Relaxed structures: Immm Nb3B4(101) on P6/mmm YGa2(11-20)

5 cells of Nb3B4(101) on 4 of YGa2(11-20), with [15-1] along [1-102]; the film is strained by +0.1% and −0.3% in the plane and +0.1% along its normal. The learned potential PET-MAD placed the film on the substrate, for up to three pairs of terminations. DFT then relaxed up to 6 Å on each side of the interface, with the rest of the substrate held and the rest of the film rigid, and the same atoms of each slab alone.

The interface (80 B, 48 Ga, 60 Nb and 24 Y atoms), relaxed in r2SCAN+rVV10:
212
Lattice="8.2213 7.2119 0 -8.2213 7.2119 0 0 0 38.4" pbc="T T F"
Ga -6.167 5.94 7.277
Ga -2.056 5.94 7.277
Ga 2.055 5.94 7.277
Ga 6.165 5.94 7.277
Ga -6.169 8.475 7.28
Ga -2.058 8.475 7.28
Ga 2.052 8.475 7.28
Ga 6.163 8.475 7.28
Y -4.11 3.604 7.575
Y 0 3.604 7.575
Y -4.11 10.816 7.575
Y 0 10.816 7.575
Ga -2.063 2.369 9.541
Ga 2.047 2.369 9.541
Ga -2.058 4.845 9.543
Ga 2.053 4.845 9.543
Ga -2.063 9.581 9.541
Ga 2.047 9.581 9.541
Ga -2.058 12.057 9.543
Ga 2.053 12.057 9.543
Y -8.22 7.212 9.551
Y -4.109 7.212 9.551
Y 0.001 7.212 9.551
Y 4.112 7.212 9.551
Y -4.11 3.605 11.654
Y 0.001 3.605 11.654
Ga -6.166 6.005 11.675
Ga -2.055 6.005 11.675
Ga 2.055 6.005 11.675
Ga 6.166 6.005 11.675
Ga -6.164 8.421 11.674
Ga -2.053 8.421 11.674
Ga 2.057 8.421 11.674
Ga 6.168 8.421 11.674
Y -4.11 10.817 11.654
Y 0.001 10.817 11.654
Ga -2 2.393 13.745
Ga 2.003 2.393 13.745
Ga -2.032 4.819 13.74
Ga 2.037 4.818 13.74
Y -4.108 7.227 13.744
Y 4.11 7.228 13.743
Y 0.001 7.279 13.744
Ga -2.055 9.622 13.795
Ga 2.055 9.622 13.795
Ga -2.09 12.005 13.764
Ga 2.096 12.006 13.764
Y 0.001 14.387 13.761
Y -3.947 3.579 15.742
Y 3.952 3.58 15.744
Y 0.003 3.592 15.77
Ga -6.182 6.005 15.83
Ga 6.183 6.006 15.828
Ga -1.974 6.094 15.782
Ga 1.979 6.094 15.781
Ga -6.188 8.402 15.842
Ga 6.194 8.403 15.843
Ga -2.07 8.486 15.928
Ga 2.076 8.485 15.928
Y 0.003 10.8 16.166
Ga -1.852 4.828 17.779
Ga 1.861 4.827 17.779
Ga -2.642 12.014 17.792
Ga 2.655 12.013 17.791
Ga -1.831 2.256 18.001
Ga 1.841 2.255 18.001
Y 0.003 14.232 18.018
Y -4.068 7.144 18.078
Y 4.072 7.141 18.08
Ga -2.556 9.527 18.072
Ga 2.561 9.525 18.073
Y 0.003 7.187 18.196
Nb 0.007 3.823 19.509
Nb -3.468 3.813 19.557
Nb 3.481 3.813 19.555
Nb -1.447 11.093 19.814
Nb 1.462 11.094 19.815
B -1.68 5.483 19.906
B 1.695 5.483 19.906
B -5.028 5.492 20.026
B 5.043 5.492 20.025
B 0.007 12.739 20.217
B -1.643 7.161 20.37
B 1.658 7.162 20.368
B -4.931 7.158 20.484
B 4.946 7.157 20.484
B 0.007 14.391 20.541
Nb -1.665 1.608 20.642
Nb 1.68 1.607 20.641
Nb -3.242 8.857 20.724
Nb 3.257 8.858 20.724
Nb 0.008 8.868 20.78
B -1.673 4.139 21.183
B 1.687 4.139 21.183
B -3.23 11.387 21.299
B 3.244 11.388 21.3
B 0.007 11.454 21.493
Nb 0.007 5.95 21.643
Nb -3.285 5.968 21.675
Nb 3.3 5.968 21.674
Nb -6.559 6.012 21.785
Nb 6.574 6.012 21.785
B 0.007 0.631 22.142
B -4.907 7.812 22.118
B -1.629 7.779 22.084
B 1.644 7.779 22.084
B 4.922 7.812 22.118
Nb -3.288 3.076 22.634
Nb 0.007 3.084 22.611
Nb 3.303 3.076 22.634
Nb -1.638 10.285 22.703
Nb 1.652 10.285 22.703
B -1.636 4.74 22.99
B 1.651 4.74 22.99
B -4.914 4.751 23.049
B 4.929 4.751 23.049
B 0.007 11.983 23.136
B -1.634 6.5 23.412
B 1.649 6.5 23.412
B -4.91 6.517 23.462
B 4.925 6.516 23.462
B 0.007 13.751 23.496
Nb -6.562 8.194 23.807
Nb -3.271 8.169 23.805
Nb 0.008 8.156 23.809
Nb 3.286 8.169 23.805
Nb 6.577 8.194 23.807
B -1.635 3.472 24.333
B 1.65 3.472 24.333
B -3.293 10.686 24.364
B 0.007 10.69 24.399
B 3.308 10.686 24.364
Nb -3.273 5.279 24.768
Nb 0.007 5.272 24.756
Nb 3.288 5.279 24.768
Nb -1.648 12.5 24.798
Nb 1.663 12.5 24.798
B -4.925 7.092 25.185
B -1.636 7.092 25.185
B 1.652 7.092 25.185
B 4.941 7.091 25.185
B 0.008 14.303 25.185
Nb 0.007 2.41 25.74
Nb -4.926 9.622 25.74
Nb -1.637 9.622 25.74
Nb 1.652 9.622 25.74
Nb 4.94 9.622 25.74
B -1.637 4.064 26.103
B 1.651 4.064 26.103
B -3.281 11.275 26.103
B 0.007 11.275 26.103
B 3.296 11.275 26.103
B -4.926 5.827 26.509
B -1.637 5.827 26.509
B 1.651 5.827 26.509
B 4.94 5.827 26.509
B 0.007 13.039 26.509
Nb -6.569 7.472 26.887
Nb -3.28 7.472 26.887
Nb 0.008 7.472 26.887
Nb 3.297 7.472 26.887
Nb 6.585 7.472 26.887
B -1.638 2.772 27.404
B 1.65 2.772 27.404
B -3.283 9.984 27.404
B 0.006 9.984 27.404
B 3.295 9.984 27.404
Nb -3.281 4.612 27.836
Nb 0.007 4.612 27.836
Nb 3.296 4.613 27.836
Nb -1.637 11.824 27.836
Nb 1.652 11.824 27.836
B -4.926 6.428 28.28
B -1.637 6.428 28.28
B 1.651 6.428 28.28
B 4.94 6.428 28.28
B 0.007 13.64 28.28
Nb 0.006 1.678 28.817
Nb -4.927 8.89 28.817
Nb -1.638 8.89 28.817
Nb 1.651 8.89 28.817
Nb 4.939 8.89 28.817
B -1.639 3.355 29.115
B 1.65 3.355 29.115
B -3.283 10.567 29.115
B 0.006 10.567 29.115
B 3.294 10.567 29.115
B -4.926 5.095 29.502
B -1.638 5.095 29.502
B 1.651 5.095 29.502
B 4.939 5.095 29.502
B 0.007 12.307 29.502
Nb -6.57 6.774 30.088
Nb -3.281 6.774 30.088
Nb 0.007 6.774 30.088
Nb 3.296 6.774 30.088
Nb 6.584 6.774 30.088
B -1.639 2.15 30.384
B 1.65 2.15 30.384
B -3.283 9.362 30.384
B 0.006 9.362 30.384
B 3.294 9.362 30.384
Nb -3.283 3.865 30.82
Nb 0.006 3.865 30.82
Nb 3.294 3.865 30.82
Nb -1.639 11.077 30.82
Nb 1.65 11.077 30.82
B -4.926 5.53 31.149
B -1.637 5.53 31.149
B 1.651 5.53 31.149
B 4.94 5.53 31.149
B 0.007 12.742 31.149

The strained slab of Immm Nb3B4(101) alone (80 B and 60 Nb atoms), relaxed in r2SCAN+rVV10:
140
Lattice="8.2213 7.2119 0 -8.2213 7.2119 0 0 0 25.6" pbc="T T F"
Nb -3.277 3.916 7.076
Nb 0.011 3.916 7.076
Nb 3.3 3.916 7.076
Nb -1.633 11.128 7.076
Nb 1.655 11.128 7.076
B -4.922 5.472 7.459
B -1.633 5.472 7.459
B 1.655 5.472 7.459
B 4.944 5.472 7.459
B 0.011 12.684 7.459
B -4.922 7.178 7.846
B -1.633 7.178 7.846
B 1.655 7.178 7.846
B 4.944 7.178 7.846
B 0.011 14.389 7.846
Nb -1.633 1.661 8.105
Nb 1.655 1.661 8.105
Nb -3.277 8.873 8.105
Nb 0.011 8.873 8.105
Nb 3.3 8.873 8.105
B -1.633 4.173 8.705
B 1.655 4.173 8.705
B -3.277 11.385 8.705
B 0.011 11.385 8.705
B 3.3 11.385 8.705
Nb -6.566 6.011 9.113
Nb -3.278 6.011 9.113
Nb 0.011 6.011 9.113
Nb 3.3 6.011 9.113
Nb 6.588 6.011 9.113
B 0.011 0.608 9.507
B -4.922 7.819 9.507
B -1.633 7.819 9.507
B 1.655 7.82 9.507
B 4.944 7.819 9.507
Nb -3.277 3.1 10.05
Nb 0.011 3.1 10.05
Nb 3.3 3.101 10.05
Nb -1.633 10.312 10.05
Nb 1.655 10.312 10.05
B -4.922 4.768 10.446
B -1.633 4.768 10.446
B 1.655 4.768 10.446
B 4.944 4.768 10.446
B 0.011 11.98 10.446
B -4.922 6.536 10.847
B -1.633 6.536 10.847
B 1.655 6.536 10.847
B 4.944 6.536 10.847
B 0.011 13.748 10.847
Nb -6.566 8.195 11.192
Nb -3.277 8.195 11.192
Nb 0.011 8.195 11.192
Nb 3.3 8.195 11.192
Nb 6.588 8.195 11.192
B -1.633 3.498 11.762
B 1.655 3.498 11.762
B -3.278 10.71 11.762
B 0.011 10.71 11.762
B 3.299 10.71 11.762
Nb -3.278 5.297 12.18
Nb 0.011 5.297 12.18
Nb 3.299 5.297 12.18
Nb -1.633 12.509 12.18
Nb 1.655 12.509 12.18
B -4.921 7.109 12.581
B -1.633 7.109 12.581
B 1.656 7.109 12.581
B 4.944 7.109 12.581
B 0.012 14.321 12.581
Nb 0.011 2.427 13.136
Nb -4.922 9.639 13.136
Nb -1.634 9.639 13.136
Nb 1.655 9.639 13.136
Nb 4.944 9.639 13.136
B -1.634 4.081 13.498
B 1.655 4.081 13.498
B -3.278 11.293 13.498
B 0.011 11.293 13.498
B 3.299 11.293 13.498
B -4.922 5.844 13.905
B -1.634 5.844 13.905
B 1.655 5.844 13.905
B 4.944 5.844 13.905
B 0.011 13.056 13.905
Nb -6.565 7.489 14.282
Nb -3.277 7.489 14.282
Nb 0.012 7.489 14.282
Nb 3.3 7.489 14.282
Nb 6.589 7.489 14.282
B -1.635 2.789 14.799
B 1.654 2.789 14.799
B -3.279 10.001 14.799
B 0.009 10.001 14.799
B 3.298 10.001 14.799
Nb -3.278 4.63 15.232
Nb 0.011 4.63 15.232
Nb 3.3 4.63 15.232
Nb -1.633 11.842 15.232
Nb 1.655 11.842 15.232
B -4.922 6.445 15.675
B -1.634 6.445 15.675
B 1.655 6.445 15.675
B 4.943 6.445 15.675
B 0.01 13.657 15.675
Nb 0.01 1.696 16.212
Nb -4.923 8.908 16.212
Nb -1.634 8.908 16.212
Nb 1.654 8.908 16.212
Nb 4.943 8.908 16.212
B -1.635 3.373 16.51
B 1.653 3.373 16.51
B -3.279 10.585 16.51
B 0.009 10.585 16.51
B 3.298 10.585 16.51
B -4.923 5.113 16.898
B -1.634 5.113 16.898
B 1.654 5.113 16.898
B 4.943 5.113 16.898
B 0.01 12.325 16.898
Nb -6.567 6.791 17.483
Nb -3.278 6.791 17.483
Nb 0.01 6.791 17.483
Nb 3.299 6.791 17.483
Nb 6.588 6.791 17.483
B -1.635 2.167 17.779
B 1.653 2.167 17.779
B -3.279 9.38 17.779
B 0.009 9.38 17.779
B 3.298 9.38 17.779
Nb -3.28 3.882 18.215
Nb 0.009 3.882 18.215
Nb 3.297 3.882 18.215
Nb -1.635 11.094 18.215
Nb 1.653 11.094 18.215
B -4.922 5.548 18.544
B -1.633 5.548 18.544
B 1.655 5.548 18.544
B 4.944 5.548 18.544
B 0.011 12.759 18.544

The interface (80 B, 48 Ga, 60 Nb and 24 Y atoms), relaxed in r2SCAN+rVV10:
212
Lattice="8.2213 7.2119 0 -8.2213 7.2119 0 0 0 38.4" pbc="T T F"
Ga -6.167 5.94 7.335
Ga -2.056 5.94 7.335
Ga 2.055 5.94 7.335
Ga 6.165 5.94 7.335
Ga -6.169 8.475 7.338
Ga -2.058 8.475 7.338
Ga 2.052 8.475 7.338
Ga 6.163 8.475 7.338
Y -4.11 3.604 7.633
Y 0 3.604 7.633
Y -4.11 10.816 7.633
Y 0 10.816 7.633
Ga -2.063 2.369 9.599
Ga 2.047 2.369 9.599
Ga -2.058 4.845 9.601
Ga 2.053 4.845 9.601
Y -8.22 7.212 9.609
Y -4.109 7.212 9.609
Y 0.001 7.212 9.609
Y 4.112 7.212 9.609
Ga -2.063 9.581 9.599
Ga 2.047 9.581 9.599
Ga -2.058 12.057 9.601
Ga 2.053 12.057 9.601
Y -4.11 3.605 11.712
Y 0.001 3.605 11.712
Ga -6.166 6.005 11.732
Ga -2.055 6.005 11.732
Ga 2.055 6.005 11.732
Ga 6.166 6.005 11.732
Ga -6.164 8.421 11.732
Ga -2.053 8.421 11.732
Ga 2.057 8.421 11.732
Ga 6.168 8.421 11.732
Y -4.11 10.817 11.712
Y 0.001 10.817 11.712
Ga -1.92 2.381 13.838
Ga -2.047 4.798 13.803
Ga 2.046 4.778 13.779
Y -8.176 7.174 13.78
Y -4.142 7.171 13.778
Ga 2.066 9.547 13.844
Ga -2.178 9.593 13.841
Ga -2.057 12.009 13.807
Ga 2.061 11.985 13.774
Ga 2.073 2.374 13.866
Y -0.024 7.23 13.874
Y 4.159 7.24 13.858
Ga 2.119 6.181 15.729
Y 0.026 10.737 15.709
Y 4.105 10.735 15.707
Y -0.004 3.667 15.881
Y 4.122 3.662 15.919
Ga -6.145 5.86 15.939
Ga -2.243 5.964 15.904
Ga 6.389 5.968 15.902
Ga -6.166 8.324 15.946
Ga -2.069 8.402 15.965
Ga 6.193 8.407 15.966
Ga 2.033 8.576 16.188
Ga 2.01 4.991 17.67
Ga 2.076 11.138 17.802
Ga -2.464 4.57 17.904
Ga -1.606 11.794 17.905
Ga -1.365 2.156 18.123
Ga 2.08 2.245 18.088
Ga -2.681 9.372 18.127
Y -4.399 6.873 18.273
Y -0.704 6.996 18.315
Y 4.866 6.998 18.318
Y 0.344 14.077 18.281
Ga 2.085 6.997 19.28
B 0.412 2.346 19.522
B -4.462 9.562 19.518
B -1.145 9.532 19.622
B 5.318 9.534 19.62
B 2.085 9.639 19.616
Nb -4.465 4.043 19.951
Nb -1.135 4.109 20.039
Nb 2.091 4.142 20.033
Nb -2.912 11.321 20.044
Nb 0.412 11.256 19.954
B -6.136 5.939 20.257
B -2.813 5.942 20.277
B -1.236 13.153 20.282
B 0.446 5.919 20.425
B 3.727 5.915 20.422
Nb -6.135 8.401 20.716
Nb -1.233 1.183 20.752
Nb -2.816 8.394 20.752
Nb 0.471 8.451 20.848
Nb 3.7 8.452 20.848
B 0.456 2.854 21.231
B -4.503 10.065 21.231
B -2.823 2.896 21.255
B -1.226 10.107 21.257
B 2.085 10.141 21.281
B -2.83 4.668 21.601
B -1.218 11.88 21.604
B 2.086 11.889 21.585
B 0.46 4.644 21.677
B 3.715 4.644 21.68
Nb -4.485 6.318 21.936
Nb 0.437 13.53 21.938
Nb -1.195 6.328 21.983
Nb 5.367 6.329 21.984
Nb 2.086 6.326 22.064
B 0.444 1.582 22.509
B -4.492 8.793 22.509
B -1.205 8.815 22.544
B 5.379 8.816 22.544
B 2.087 8.833 22.567
Nb -1.187 3.408 22.97
Nb 2.087 3.399 22.971
Nb -2.86 10.62 22.972
Nb 0.435 10.641 22.964
Nb 3.738 10.642 22.963
B -2.846 5.245 23.36
B 0.441 5.229 23.398
B 3.732 5.229 23.398
B -1.202 12.457 23.361
B 2.087 12.473 23.355
Nb -6.135 7.744 23.894
Nb -2.845 7.75 23.91
Nb 0.44 7.764 23.938
Nb 3.734 7.764 23.938
Nb 7.018 7.75 23.911
B 0.442 2.189 24.281
B -4.489 9.401 24.282
B -1.203 9.412 24.289
B 2.087 9.423 24.293
B 5.378 9.412 24.289
B -2.843 3.964 24.686
B 0.447 3.95 24.694
B 3.728 3.95 24.694
B -1.204 11.176 24.687
B 2.087 11.183 24.681
Nb -4.49 5.613 25.063
Nb -1.202 5.613 25.063
Nb 2.087 5.613 25.063
Nb 5.375 5.613 25.063
Nb 0.443 12.825 25.063
B 0.442 0.931 25.618
B -4.491 8.143 25.618
B -1.202 8.143 25.618
B 2.086 8.143 25.618
B 5.375 8.143 25.618
Nb -1.201 2.742 26.017
Nb 2.088 2.742 26.017
Nb -2.845 9.954 26.017
Nb 0.444 9.954 26.017
Nb 3.732 9.954 26.017
B -2.846 4.558 26.43
B 0.443 4.558 26.43
B 3.731 4.558 26.43
B -1.202 11.77 26.43
B 2.087 11.77 26.43
Nb -6.136 7.066 26.982
Nb -2.847 7.066 26.982
Nb 0.441 7.066 26.982
Nb 3.73 7.066 26.982
Nb 7.019 7.066 26.982
B 0.441 1.51 27.339
B -4.492 8.722 27.339
B -1.203 8.722 27.339
B 2.086 8.722 27.339
B 5.374 8.722 27.339
B -2.847 3.279 27.735
B 0.442 3.279 27.735
B 3.73 3.279 27.735
B -1.203 10.491 27.735
B 2.086 10.491 27.735
Nb -4.49 4.944 28.163
Nb -1.202 4.944 28.163
Nb 2.087 4.944 28.163
Nb 5.375 4.944 28.163
Nb 0.442 12.156 28.163
B -7.779 7.419 28.67
B -4.491 7.419 28.67
B -1.202 7.419 28.67
B 2.086 7.419 28.67
B 5.375 7.419 28.67
Nb -1.202 2.029 29.076
Nb 2.086 2.029 29.076
Nb -2.846 9.241 29.076
Nb 0.442 9.241 29.076
Nb 3.731 9.241 29.076
B -2.847 3.861 29.477
B 0.442 3.861 29.477
B 3.73 3.861 29.477
B -1.202 11.073 29.477
B 2.086 11.073 29.477
Nb -6.136 6.389 30.089
Nb -2.847 6.39 30.089
Nb 0.442 6.39 30.089
Nb 3.73 6.389 30.089
Nb 7.019 6.39 30.089
B 0.442 0.854 30.334
B -4.491 8.066 30.334
B -1.203 8.066 30.334
B 2.086 8.066 30.334
B 5.375 8.066 30.334
B -2.847 2.557 30.713
B 0.441 2.557 30.713
B -4.492 9.769 30.713
B -1.203 9.769 30.713
B 2.086 9.769 30.713
Nb -4.489 4.084 31.14
Nb -1.201 4.084 31.14
Nb 2.088 4.084 31.14
Nb -2.845 11.296 31.14
Nb 0.444 11.296 31.14

The strained slab of Immm Nb3B4(101) alone (80 B and 60 Nb atoms), relaxed in r2SCAN+rVV10:
140
Lattice="8.2213 7.2119 0 -8.2213 7.2119 0 0 0 25.6" pbc="T T F"
B 0.48 2.385 7.052
B -4.453 9.597 7.052
B -1.165 9.596 7.052
B 2.124 9.596 7.052
B 5.412 9.596 7.052
Nb -4.454 4.066 7.401
Nb -1.165 4.066 7.401
Nb 2.123 4.066 7.401
Nb -2.809 11.278 7.401
Nb 0.479 11.278 7.401
B -6.097 5.794 7.803
B -2.809 5.794 7.803
B 0.48 5.794 7.803
B 3.768 5.794 7.803
B -1.164 13.006 7.803
Nb -1.164 1.137 8.102
Nb -6.097 8.349 8.102
Nb -2.808 8.349 8.102
Nb 0.48 8.349 8.102
Nb 3.769 8.349 8.102
B -2.809 2.83 8.694
B 0.48 2.831 8.694
B -4.453 10.042 8.694
B -1.164 10.042 8.694
B 2.124 10.042 8.694
B -2.809 4.582 9.079
B 0.48 4.582 9.079
B 3.768 4.582 9.079
B -1.165 11.794 9.079
B 2.124 11.793 9.079
Nb -4.453 6.265 9.391
Nb -1.164 6.265 9.391
Nb 2.124 6.265 9.391
Nb 5.413 6.265 9.391
Nb 0.48 13.477 9.391
B 0.48 1.515 9.913
B -4.453 8.727 9.913
B -1.164 8.727 9.913
B 2.124 8.727 9.913
B 5.413 8.727 9.913
Nb -1.164 3.34 10.369
Nb 2.124 3.34 10.369
Nb -2.809 10.552 10.369
Nb 0.48 10.552 10.369
Nb 3.768 10.552 10.369
B -2.809 5.17 10.792
B 0.48 5.17 10.792
B 3.768 5.17 10.792
B -1.165 12.382 10.792
B 2.124 12.382 10.792
Nb -6.097 7.686 11.312
Nb -2.809 7.686 11.312
Nb 0.48 7.686 11.312
Nb 3.768 7.686 11.312
Nb 7.057 7.686 11.312
B 0.48 2.12 11.694
B -4.453 9.332 11.694
B -1.164 9.332 11.694
B 2.124 9.332 11.694
B 5.413 9.332 11.694
B -2.808 3.883 12.103
B 0.48 3.883 12.103
B 3.769 3.883 12.103
B -1.164 11.095 12.103
B 2.124 11.095 12.103
Nb -4.453 5.535 12.47
Nb -1.164 5.535 12.47
Nb 2.124 5.535 12.47
Nb 5.413 5.535 12.47
Nb 0.48 12.747 12.47
B 0.479 0.853 13.024
B -4.454 8.065 13.024
B -1.165 8.065 13.024
B 2.124 8.065 13.024
B 5.412 8.065 13.024
Nb -1.163 2.664 13.424
Nb 2.125 2.664 13.424
Nb -2.808 9.876 13.424
Nb 0.481 9.876 13.424
Nb 3.769 9.876 13.424
B -2.809 4.48 13.837
B 0.48 4.48 13.837
B 3.768 4.48 13.837
B -1.164 11.692 13.837
B 2.124 11.692 13.837
Nb -6.098 6.988 14.388
Nb -2.81 6.988 14.388
Nb 0.479 6.988 14.388
Nb 3.767 6.988 14.388
Nb 7.056 6.988 14.388
B 0.479 1.432 14.746
B -4.454 8.644 14.746
B -1.166 8.644 14.746
B 2.123 8.644 14.746
B 5.411 8.644 14.746
B -2.81 3.201 15.142
B 0.479 3.201 15.142
B -4.454 10.412 15.142
B -1.165 10.412 15.142
B 2.123 10.412 15.142
Nb -4.453 4.866 15.569
Nb -1.165 4.866 15.569
Nb 2.124 4.866 15.569
Nb 5.412 4.866 15.569
Nb 0.48 12.078 15.569
B -7.742 7.34 16.077
B -4.454 7.34 16.077
B -1.165 7.34 16.077
B 2.123 7.34 16.077
B 5.412 7.34 16.077
Nb -1.165 1.951 16.483
Nb 2.124 1.951 16.483
Nb -2.809 9.162 16.483
Nb 0.479 9.162 16.483
Nb 3.768 9.162 16.483
B -2.81 3.783 16.883
B 0.479 3.783 16.883
B 3.768 3.783 16.883
B -1.165 10.995 16.883
B 2.123 10.995 16.883
Nb -6.098 6.311 17.495
Nb -2.81 6.311 17.495
Nb 0.479 6.311 17.495
Nb 3.767 6.311 17.495
Nb 7.056 6.311 17.495
B 0.479 0.775 17.74
B -4.454 7.987 17.74
B -1.165 7.987 17.74
B 2.123 7.987 17.74
B 5.412 7.987 17.74
B -2.81 2.479 18.119
B 0.478 2.479 18.119
B -4.454 9.691 18.119
B -1.166 9.691 18.119
B 2.123 9.691 18.119
Nb -4.452 4.006 18.546
Nb -1.163 4.006 18.546
Nb 2.125 4.006 18.546
Nb -2.808 11.217 18.546
Nb 0.481 11.217 18.546

The interface (80 B, 48 Ga, 60 Nb and 24 Y atoms), relaxed in r2SCAN+rVV10:
212
Lattice="8.2213 7.2119 0 -8.2213 7.2119 0 0 0 38.4" pbc="T T F"
Ga -6.167 5.94 7.265
Ga -2.056 5.94 7.265
Ga 2.055 5.94 7.265
Ga 6.165 5.94 7.265
Ga -6.169 8.475 7.268
Ga -2.058 8.475 7.268
Ga 2.052 8.475 7.268
Ga 6.163 8.475 7.268
Y -4.11 3.604 7.563
Y 0 3.604 7.563
Y -4.11 10.816 7.563
Y 0 10.816 7.563
Ga -2.063 2.369 9.529
Ga 2.047 2.369 9.529
Ga -2.058 4.845 9.531
Ga 2.053 4.845 9.531
Y -8.22 7.212 9.539
Y -4.109 7.212 9.539
Y 0.001 7.212 9.539
Y 4.112 7.212 9.539
Ga -2.063 9.581 9.529
Ga 2.047 9.581 9.529
Ga -2.058 12.057 9.531
Ga 2.053 12.057 9.531
Y -4.11 3.605 11.642
Y 0.001 3.605 11.642
Y -4.11 10.817 11.642
Y 0.001 10.817 11.642
Ga -6.166 6.005 11.663
Ga -2.055 6.005 11.663
Ga 2.055 6.005 11.663
Ga 6.166 6.005 11.663
Ga -6.164 8.421 11.662
Ga -2.053 8.421 11.662
Ga 2.057 8.421 11.662
Ga 6.168 8.421 11.662
Ga -2.091 2.442 13.713
Ga 2.084 2.442 13.712
Y -0.001 7.167 13.705
Ga -2 9.625 13.704
Ga 1.996 9.624 13.706
Y -0.003 0.066 13.779
Ga -2.089 4.84 13.804
Ga 2.087 4.84 13.804
Y -4.1 7.219 13.761
Y 4.096 7.218 13.761
Ga -1.976 12.07 13.772
Ga 1.97 12.071 13.773
Ga -1.968 8.309 15.728
Ga 1.963 8.308 15.732
Y -3.932 10.845 15.686
Y 3.922 10.852 15.685
Ga -6.144 8.471 15.785
Ga 6.132 8.473 15.788
Y -0.005 10.888 15.776
Y -0.006 3.556 15.903
Ga -6.202 5.976 15.995
Ga 6.191 5.975 15.99
Ga -2.063 5.814 16.07
Ga 2.056 5.811 16.07
Y -0.007 0.24 17.744
Y 4.118 7.342 17.675
Y -4.118 7.361 17.667
Ga -1.829 9.669 17.727
Ga 1.806 9.666 17.729
Ga -2.679 2.668 17.774
Ga 2.643 2.669 17.77
Y -0.002 7.012 17.933
Ga -1.752 12.361 18.81
Ga 1.718 12.36 18.81
Ga -3.002 5.054 18.916
Ga 2.953 5.055 18.91
B -1.683 8.518 19.525
B 1.643 8.521 19.53
B -5.047 8.639 19.618
B 5.007 8.641 19.622
Nb -0.018 10.187 19.729
B -0.02 1.412 19.797
Nb -3.415 10.207 19.772
Nb 3.376 10.207 19.778
Nb -1.554 2.993 20.006
Nb 1.514 2.991 20.002
B -4.894 5.466 20.402
B 4.852 5.468 20.397
B -0.02 12.678 20.373
B -1.601 5.469 20.509
B 1.556 5.471 20.506
Nb -6.597 7.308 20.785
Nb -3.293 7.313 20.802
Nb 3.251 7.313 20.803
Nb 6.557 7.308 20.784
Nb -0.021 7.378 20.917
B -1.691 9.204 21.143
B 1.65 9.205 21.146
B -4.974 9.189 21.244
B 4.934 9.189 21.247
B -0.02 1.92 21.392
Nb -1.674 11.633 21.727
Nb 1.632 11.633 21.728
Nb -3.307 4.431 21.795
Nb 3.265 4.431 21.793
Nb -0.021 4.453 21.834
B -4.947 6.088 22.106
B 4.905 6.088 22.104
B -0.021 13.288 22.101
B -1.667 6.109 22.153
B 1.625 6.109 22.152
B -4.954 7.845 22.521
B 4.913 7.844 22.522
B -1.685 7.867 22.53
B 1.642 7.867 22.531
B -0.021 0.607 22.576
Nb -3.312 9.523 22.899
Nb -0.021 9.529 22.881
Nb 3.27 9.523 22.9
Nb -1.674 2.293 22.953
Nb 1.633 2.293 22.952
B -4.959 4.82 23.47
B -1.672 4.83 23.506
B 1.63 4.83 23.505
B 4.917 4.82 23.468
B -0.021 12.029 23.451
Nb -6.596 6.616 23.871
Nb -3.318 6.636 23.878
Nb -0.021 6.643 23.901
Nb 3.276 6.635 23.878
Nb 6.555 6.616 23.87
B -0.021 1.221 24.305
B -4.942 8.447 24.284
B 4.9 8.447 24.284
B -1.666 8.467 24.268
B 1.624 8.467 24.269
Nb -3.317 3.756 24.85
Nb 3.275 3.756 24.849
Nb -1.664 10.965 24.831
Nb 1.621 10.965 24.832
Nb -0.021 3.754 24.861
B -4.954 5.412 25.213
B -1.666 5.412 25.213
B 1.623 5.412 25.213
B 4.911 5.412 25.213
B -0.021 12.624 25.213
B -4.953 7.176 25.608
B -1.664 7.176 25.608
B 1.624 7.176 25.608
B 4.913 7.176 25.608
B -0.02 14.388 25.608
Nb -1.665 1.614 25.982
Nb 1.624 1.614 25.982
Nb -3.309 8.826 25.982
Nb -0.021 8.826 25.982
Nb 3.268 8.826 25.982
B -1.666 4.133 26.531
B 1.622 4.133 26.531
B -3.311 11.345 26.531
B -0.022 11.345 26.531
B 3.267 11.345 26.531
Nb -6.597 5.95 26.939
Nb -3.309 5.95 26.939
Nb -0.02 5.951 26.939
Nb 3.268 5.95 26.939
Nb 6.557 5.95 26.939
B -0.021 0.55 27.338
B -4.954 7.761 27.338
B -1.666 7.761 27.338
B 1.623 7.761 27.338
B 4.912 7.761 27.338
Nb -3.311 3.057 27.913
Nb -0.022 3.057 27.913
Nb 3.266 3.057 27.913
Nb -1.667 10.268 27.913
Nb 1.622 10.268 27.913
B -4.955 4.722 28.28
B -1.667 4.722 28.28
B 1.622 4.722 28.28
B 4.911 4.722 28.28
B -0.022 11.934 28.28
B -4.954 6.469 28.661
B -1.665 6.469 28.661
B 1.623 6.469 28.661
B 4.912 6.469 28.661
B -0.021 13.681 28.661
Nb -6.598 8.13 29.089
Nb -3.31 8.13 29.089
Nb -0.021 8.13 29.089
Nb 3.267 8.13 29.089
Nb 6.556 8.13 29.089
B -1.665 3.404 29.545
B 1.623 3.404 29.545
B -3.31 10.616 29.545
B -0.021 10.616 29.545
B 3.267 10.616 29.545
Nb -3.311 5.263 30.049
Nb -0.023 5.263 30.049
Nb 3.266 5.263 30.049
Nb -1.667 12.475 30.049
Nb 1.622 12.475 30.049
B -4.954 7.074 30.299
B -1.665 7.074 30.299
B 1.623 7.075 30.299
B 4.912 7.074 30.299
B -0.021 14.286 30.299
Nb -0.023 2.454 30.957
Nb -4.956 9.666 30.957
Nb -1.667 9.666 30.957
Nb 1.621 9.666 30.957
Nb 4.91 9.666 30.957
B -1.667 3.924 31.179
B 1.622 3.924 31.179
B -3.311 11.136 31.179
B -0.022 11.136 31.179
B 3.266 11.136 31.179
